Relaxed surfaces of Y6VO12 (R-3)

Miller indices refer to the conventional cell with roughly a = 9.8 Å, c = 9.4 Å. A slab's termination, or an adsorbate's site, needn't be the most stable one. Unless it was free, the lattice is the bulk crystal's, which may come from another functional.

A (21-31) slab (48 O, 4 V and 24 Y atoms, net moment 4 μB), relaxed in r2SCAN:
76
Lattice="6.3753 0 0 -2.8378 13.0786 0 0 0 26.5482" pbc="T T F"
O 3.503 1.965 7.69
O 0.201 0.25 7.892
O 0.487 11.064 7.93
O 0.186 3.716 8.019
Y 4.387 0.086 8.372
O 4.06 9.209 8.391
O -0.057 7.824 8.486
Y 1.514 2.025 8.558
Y 1.751 9.301 8.694
Y 1.024 5.563 8.839
Y -1.669 11.523 8.813
Y 4.609 3.499 8.915
O 2.691 7.201 9.136
V 4.659 7.631 9.107
O 4.995 5.826 9.212
O 2.514 3.915 9.408
O 2.442 11.359 9.41
O 2.415 0.151 9.591
O 5.153 1.466 9.955
O -1.659 7.939 10.799
O 1.328 9.358 10.783
O 1.08 5.586 10.971
O -1.717 11.147 10.982
O 0.832 2.278 11.327
O 4.898 3.713 11.28
Y 2.247 7.456 11.507
Y 2.571 3.894 11.639
Y 2.545 11.088 11.711
Y 2.018 0.058 11.776
V 5.561 1.974 11.939
Y -0.88 5.905 11.858
Y -0.586 9.57 12.089
O 3.566 1.698 12.197
O 5.973 0.226 12.261
O 3.379 5.894 12.485
O 0.572 11.435 12.507
O 0.388 7.66 12.724
O 3.302 9.113 12.882
O 5.665 2.377 13.666
O 2.203 3.83 13.824
O 2.02 0.055 14.041
O -0.788 5.596 14.063
O 2.994 11.264 14.287
O -0.974 9.792 14.351
Y 3.178 1.92 14.459
V 3.406 9.516 14.609
Y 3.472 5.585 14.69
Y 0.046 0.402 14.837
Y 0.574 11.432 14.772
Y 0.02 7.596 14.909
Y 0.345 4.034 15.042
O 1.76 9.212 15.221
O 4.069 7.777 15.268
O 4.309 0.343 15.567
O 1.511 5.904 15.578
O 4.25 3.551 15.749
O 1.263 2.132 15.765
O 3.814 10.024 16.593
O 0.177 11.339 16.957
O 0.15 0.131 17.138
O 0.078 7.575 17.14
O 3.972 5.664 17.336
V 4.308 3.859 17.441
O -0.099 4.289 17.412
Y 4.358 7.991 17.633
Y 1.568 5.927 17.709
Y 1.423 13.046 17.736
Y 0.84 2.189 17.855
Y 1.077 9.465 17.99
O 2.649 3.666 18.062
O 4.907 2.281 18.157
Y -1.796 11.404 18.176
O 2.405 7.774 18.53
O 2.104 0.426 18.618
O 2.391 11.24 18.656
O -0.911 9.525 18.858

A (0001) slab (48 O, 4 V and 24 Y atoms, net moment 3.9 μB), relaxed in r2SCAN:
76
Lattice="9.6618 0 0 4.8309 8.3674 0 0 0 26.579" pbc="T T F"
O 8.088 0.377 7.717
O 1.114 1.174 7.717
O 5.291 6.816 7.717
O 8.412 4.079 8.004
O 11.585 5.245 8.004
O 8.989 7.41 8.004
V 0 0 8.417
Y 10.399 3.405 8.587
Y 7.411 6.026 8.587
Y 11.175 7.303 8.587
Y 3.266 0.918 8.877
Y 7.234 2.369 8.877
Y 3.993 5.08 8.877
O 5.561 0.958 9.164
O 2.88 3.073 9.164
O 6.052 4.337 9.164
O 9.185 1.658 9.687
O 13.296 7.125 9.687
O 6.505 7.952 9.687
O 10.217 4.035 10.74
O 8.048 5.869 10.74
O 10.721 6.831 10.74
O 3.581 1.205 11.07
O 6.828 2.499 11.07
O 4.084 4.664 11.07
Y 5.627 0.621 11.559
Y 2.556 3.184 11.559
Y 6.311 4.562 11.559
Y 8.908 2.173 11.889
V 9.662 5.578 11.857
Y 12.988 6.628 11.889
Y 7.09 7.934 11.889
O 7.66 0.324 12.383
O 1.281 1.572 12.383
O 5.551 6.472 12.383
O 8.587 4.398 12.776
O 11.221 5.238 12.776
O 9.177 7.099 12.776
O 5.316 1.268 13.803
O 3.272 3.13 13.803
O 5.905 3.969 13.803
O 8.941 1.895 14.196
O 13.211 6.796 14.196
O 6.833 8.044 14.196
Y 7.403 0.434 14.69
Y 1.505 1.739 14.69
V 4.831 2.789 14.722
Y 5.585 6.194 14.69
Y 8.182 3.805 15.02
Y 11.937 5.183 15.02
Y 8.866 7.746 15.02
O 10.409 3.704 15.509
O 7.665 5.868 15.509
O 10.912 7.162 15.509
O 3.772 1.537 15.839
O 6.445 2.498 15.839
O 4.276 4.332 15.839
O 7.988 0.416 16.892
O 1.197 1.242 16.892
O 5.308 6.71 16.892
O 8.441 4.031 17.415
O 11.613 5.294 17.415
O 8.932 7.41 17.415
Y 10.5 3.288 17.702
Y 7.259 5.998 17.702
Y 11.227 7.449 17.702
Y 3.318 1.064 17.992
Y 7.082 2.341 17.992
Y 4.094 4.962 17.992
V 0 0 18.162
O 5.504 0.957 18.575
O 2.908 3.122 18.575
O 6.081 4.288 18.575
O 9.202 1.551 18.862
O 13.379 7.193 18.862
O 6.404 7.99 18.862

A (10-11) slab (24 O, 2 V and 12 Y atoms, net moment 2 μB), relaxed in r2SCAN with the first 15 atoms held:
38
Lattice="6.3753 0 0 -0.9459 6.3048 0 0 0 27.5101" pbc="T T F"
O 5.585 1.028 11.519
Y -0.708 5.409 11.654
Y 3.513 0.578 12.222
O 3.359 4.641 12.242
O 1.458 0.584 12.966
Y 0.05 2.388 13.205
O 4.091 2.329 13.652
O 5.379 4.565 13.858
V 3.538 4.108 14.066
O 1.696 3.651 14.273
O 2.984 5.887 14.479
Y 0.65 5.828 14.926
O 0.188 1.327 15.165
Y 4.508 1.333 15.909
O 3.716 3.575 15.889
O 3.954 4.561 7.05
O -0.083 5.875 7.787
V 4.669 5.515 8.13
O 4.684 0.704 8.385
Y 2.432 0.841 8.711
O 1.171 2.544 8.911
O 4.595 4.572 9.681
Y 5.521 2.4 9.765
Y 2.257 3.885 10.34
O 3.384 2.042 10.451
O 1.306 5.887 10.453
O 0.338 3.499 11.362
Y 1.403 2.768 16.478
O 2.447 0.856 16.63
O 0.278 4.685 16.728
O 3.729 6.231 17.749
O 5.861 2.345 17.815
Y 4.764 4.274 17.795
O 2.564 3.706 18.274
Y 1.537 5.686 18.315
O -0.438 5.556 19.328
Y 5.627 0.919 19.352
O 3.565 0.541 19.965
